Relaxed structures from a DFT study of Bi on Si's site in Si2N2O (Cmc21)

They can include metastable forms, forms that only their symmetry keeps from distorting, and reference structures, such as a clean host or a free molecule. Many lattices were held, and may come from another functional. Learned potentials proposed many of the starting structures, and made any amorphous part.

A supercell with the defect (1 Bi, 64 N, 32 O and 63 Si atoms, charge +1), relaxed in r2SCAN:
160
Lattice="4.4423 8.2515 -9.7118 -4.4423 -8.2515 -9.7118 -13.327 -2.7505 0" pbc="T T T"
N -1.95 -0.685 -18.67
Si -11.768 -3.573 -17.015
Si -7.322 -0.872 -16.988
Si -10.447 -0.825 -17.006
Si -1.577 -0.832 -16.996
O -13.334 -3.912 -16.751
O -8.889 -1.193 -16.734
N -11.412 -2.046 -16.279
N -6.372 -2.09 -16.243
N -2.511 -2.067 -16.246
N -6.946 0.636 -16.211
N -1.934 0.683 -16.248
Si -10.463 -4.673 -14.605
Si -7.329 -4.67 -14.565
Si -11.776 -1.895 -14.613
Si -6.01 -1.933 -14.569
Si -2.871 -1.922 -14.572
Si -10.446 0.825 -14.562
Si -1.58 0.836 -14.573
Si -7.316 0.805 -14.54
O -8.901 -4.329 -14.319
O -4.442 -1.604 -14.314
O -8.879 1.143 -14.28
O -0.012 1.185 -14.32
N -10.792 -6.231 -13.902
N -11.433 -3.425 -13.895
N -6.387 -3.44 -13.813
N -2.488 -3.424 -13.813
N -10.826 -0.692 -13.818
N -6.938 -0.702 -13.801
N -1.949 -0.675 -13.822
N -6.385 2.068 -13.827
N -2.519 2.071 -13.825
Si -10.442 -6.413 -12.247
Si -5.984 -3.573 -12.152
Si -11.814 -3.528 -12.243
Si -2.893 1.925 -12.152
Si -7.296 -6.327 -12.125
Si -2.85 -3.577 -12.141
Si -10.438 -0.836 -12.146
Si -7.299 -0.847 -12.128
Si -1.602 -0.816 -12.148
Si -6.028 1.923 -12.146
Si -1.568 4.651 -12.146
Si 1.573 4.662 -12.143
O -8.882 -6.623 -11.85
O -13.348 -3.868 -11.898
O -4.42 -3.91 -11.902
O -8.874 -1.192 -11.886
O -4.46 1.598 -11.901
O 0.004 4.322 -11.896
N -10.837 -4.833 -11.678
N -15.255 -7.565 -11.382
N -11.371 -7.597 -11.408
N -6.898 -4.819 -11.371
N -11.365 -2.095 -11.373
N -6.344 -2.072 -11.378
N -2.474 -2.076 -11.379
N -10.818 0.67 -11.387
N -6.949 0.675 -11.395
N -1.988 0.677 -11.388
N -6.396 3.43 -11.394
N -2.509 3.424 -11.389
N 1.936 6.175 -11.387
Si -16.195 -10.169 -9.717
Si -11.772 -7.519 -9.735
Si -14.898 -7.415 -9.711
Si -6.006 -7.439 -9.711
Bi -10.323 -4.587 -9.734
Si -7.073 -4.636 -9.681
Si -5.914 -1.892 -9.719
Si -2.817 -1.901 -9.704
Si -11.845 -1.809 -9.729
Si -10.444 0.841 -9.713
Si -7.301 0.813 -9.718
Si -1.614 0.855 -9.72
Si -6.023 3.579 -9.722
Si -2.893 3.57 -9.717
Si -1.571 6.285 -9.718
Si 1.565 6.326 -9.714
O -13.313 -7.086 -9.481
O -4.442 -7.084 -9.465
O -4.366 -1.466 -9.485
O -8.872 1.138 -9.457
O -0.067 1.337 -9.549
O -4.457 3.934 -9.478
O -0.009 6.65 -9.462
O -8.505 -3.931 -9.235
N -11.432 -9.01 -8.966
N -15.257 -8.928 -8.967
N -6.934 -6.182 -8.957
N -6.089 -3.443 -8.962
N -10.839 -0.664 -8.954
N -6.924 -0.711 -8.977
N -6.374 2.059 -8.975
N -2.574 2.053 -8.955
N -6.958 4.817 -8.973
N -1.928 4.78 -8.961
N 1.947 4.822 -8.959
N -10.762 -6.401 -8.892
N -2.494 -3.422 -8.946
N -11.645 -3.303 -8.874
N -1.858 -0.676 -8.95
Si -7.29 -6.316 -7.272
Si -5.923 -3.577 -7.252
Si -2.835 -3.574 -7.264
Si -7.312 -0.855 -7.31
Si -10.456 -0.824 -7.277
Si -1.587 -0.809 -7.254
Si -6.031 1.916 -7.299
Si -2.906 1.924 -7.275
Si -1.566 4.647 -7.284
Si 1.575 4.669 -7.284
Si -10.449 -6.385 -7.204
Si -11.826 -3.544 -7.179
O -8.887 -1.19 -7.064
O -8.863 -6.622 -6.979
O -4.469 1.585 -7.003
O 0.007 4.321 -7.034
O -13.367 -3.904 -6.879
O -4.38 -3.938 -6.921
N -10.838 -4.819 -6.554
N -6.976 0.668 -6.572
N -6.39 3.437 -6.56
N -15.213 -7.56 -6.533
N -6.906 -4.805 -6.541
N -6.358 -2.069 -6.54
N -2.519 -2.052 -6.527
N -11.394 -2.041 -6.487
N -10.81 0.689 -6.528
N -1.959 0.701 -6.519
N -2.517 3.43 -6.526
Si -10.459 -4.666 -4.858
Si -7.31 -4.667 -4.87
Si -6.008 -1.931 -4.86
Si -10.453 0.835 -4.853
Si -7.329 0.797 -4.903
Si -11.767 -1.898 -4.818
Si -2.875 -1.923 -4.849
Si -1.584 0.836 -4.845
O -8.886 -4.334 -4.646
O -4.444 -1.596 -4.586
O -8.88 1.157 -4.603
O -0.015 1.172 -4.58
N -11.393 -3.43 -4.103
N -6.381 -3.439 -4.107
N -2.495 -3.436 -4.104
N -10.825 -0.667 -4.086
N -6.954 -0.698 -4.121
N -1.949 -0.679 -4.098
N -2.524 2.071 -4.09
Si -11.763 -3.579 -2.427
Si -7.315 -0.864 -2.449
Si -10.454 -0.826 -2.418
Si -1.577 -0.836 -2.429
O -13.334 -3.906 -2.176
O -8.883 -1.168 -2.174
N -11.39 -2.065 -1.678
N -6.379 -2.088 -1.684
N -1.946 0.674 -1.668
